Relaxed structures: Im-3m Li(100) on Pbam Ti9Se2(010)

4 cells of Li(100) on 2 of Ti9Se2(010), with [010] along [100]; the film is strained by −0.1% and −2.2% in the plane and +2.2% along its normal. The learned potential PET-MAD placed the film on the substrate, for up to three pairs of terminations. DFT then relaxed up to 6 Å on each side of the interface, with the rest of the substrate held and the rest of the film rigid, and the same atoms of each slab alone.

The interface (Li28Se8Ti36), relaxed in r2SCAN+rVV10:
72
Lattice="0 6.7962 0 -6.9377 0 0 0 0 40.32" pbc="T T F"
Se -5.207 6.756 7.276
Se -1.738 6.756 7.276
Ti -3.474 1.939 7.471
Ti -0.005 1.939 7.471
Ti -5.203 4.101 8.154
Ti -1.734 4.101 8.154
Ti -3.469 6.102 9.089
Ti 0 6.102 9.089
Ti -5.203 1.541 9.498
Ti -1.734 1.541 9.498
Ti -6.936 3.45 10.159
Ti -3.467 3.45 10.159
Ti -5.204 5.303 11.126
Ti -1.735 5.303 11.126
Ti -3.469 0.72 11.494
Ti 0 0.72 11.494
Ti -5.203 2.741 12.392
Ti -1.734 2.741 12.392
Se -5.203 0.122 13.273
Se -1.734 0.122 13.273
Ti -3.469 4.892 13.466
Ti 0 4.892 13.466
Ti -3.469 1.494 14.717
Ti 0 1.494 14.717
Se -5.203 3.52 14.91
Se -1.734 3.52 14.91
Ti -5.203 6.139 15.792
Ti -1.734 6.139 15.792
Ti -3.47 4.144 16.731
Ti -0.002 4.143 16.731
Ti -5.206 1.903 17.098
Ti -1.739 1.902 17.097
Ti -3.474 0.065 17.959
Ti -0.004 0.065 17.958
Ti -5.21 4.956 18.725
Ti -1.743 4.957 18.724
Ti -3.473 2.668 19.117
Ti -0.004 2.667 19.118
Ti -5.205 0.64 20.045
Ti -1.739 0.64 20.044
Ti -3.499 5.394 20.845
Ti -0.03 5.394 20.84
Se -5.209 3.357 21.014
Se -1.741 3.357 21.013
Li -6.934 1.903 22.175
Li -3.465 1.899 22.173
Li -5.595 6.537 23.005
Li -2.108 6.539 23.002
Li -4.915 3.929 23.637
Li -1.448 3.929 23.638
Li -4.354 1.077 24.86
Li -0.892 1.087 24.87
Li -6.363 5.737 25.922
Li -2.892 5.735 25.919
Li -6.253 2.821 26.13
Li -2.793 2.823 26.133
Li -4.59 0.94 27.938
Li -1.121 0.94 27.938
Li -4.59 4.338 27.938
Li -1.121 4.338 27.938
Li -6.325 2.644 29.659
Li -2.857 2.644 29.659
Li -6.325 6.042 29.659
Li -2.857 6.042 29.659
Li -4.589 0.952 31.383
Li -1.121 0.952 31.383
Li -4.589 4.35 31.383
Li -1.121 4.35 31.383
Li -6.324 2.653 33.27
Li -2.855 2.653 33.27
Li -6.324 6.051 33.27
Li -2.855 6.051 33.27

The strained slab of Im-3m Li(100) alone (Li28), relaxed in r2SCAN+rVV10:
28
Lattice="0 6.7962 0 -6.9377 0 0 0 0 24" pbc="T T F"
Li -6.396 2.54 6.494
Li -2.928 2.539 6.494
Li -6.397 5.937 6.483
Li -2.929 5.936 6.483
Li -4.662 0.832 8.411
Li -1.194 0.833 8.411
Li -4.663 4.242 8.412
Li -1.194 4.242 8.412
Li -6.397 2.533 10.25
Li -2.928 2.534 10.25
Li -6.397 5.932 10.258
Li -2.928 5.932 10.258
Li -4.663 0.832 11.989
Li -1.194 0.832 11.989
Li -4.663 4.23 11.989
Li -1.194 4.23 11.989
Li -6.398 2.535 13.71
Li -2.929 2.535 13.71
Li -6.398 5.933 13.71
Li -2.929 5.933 13.71
Li -4.662 0.843 15.435
Li -1.193 0.843 15.435
Li -4.662 4.241 15.435
Li -1.193 4.241 15.435
Li -6.397 2.545 17.321
Li -2.928 2.545 17.321
Li -6.397 5.942 17.321
Li -2.928 5.942 17.321
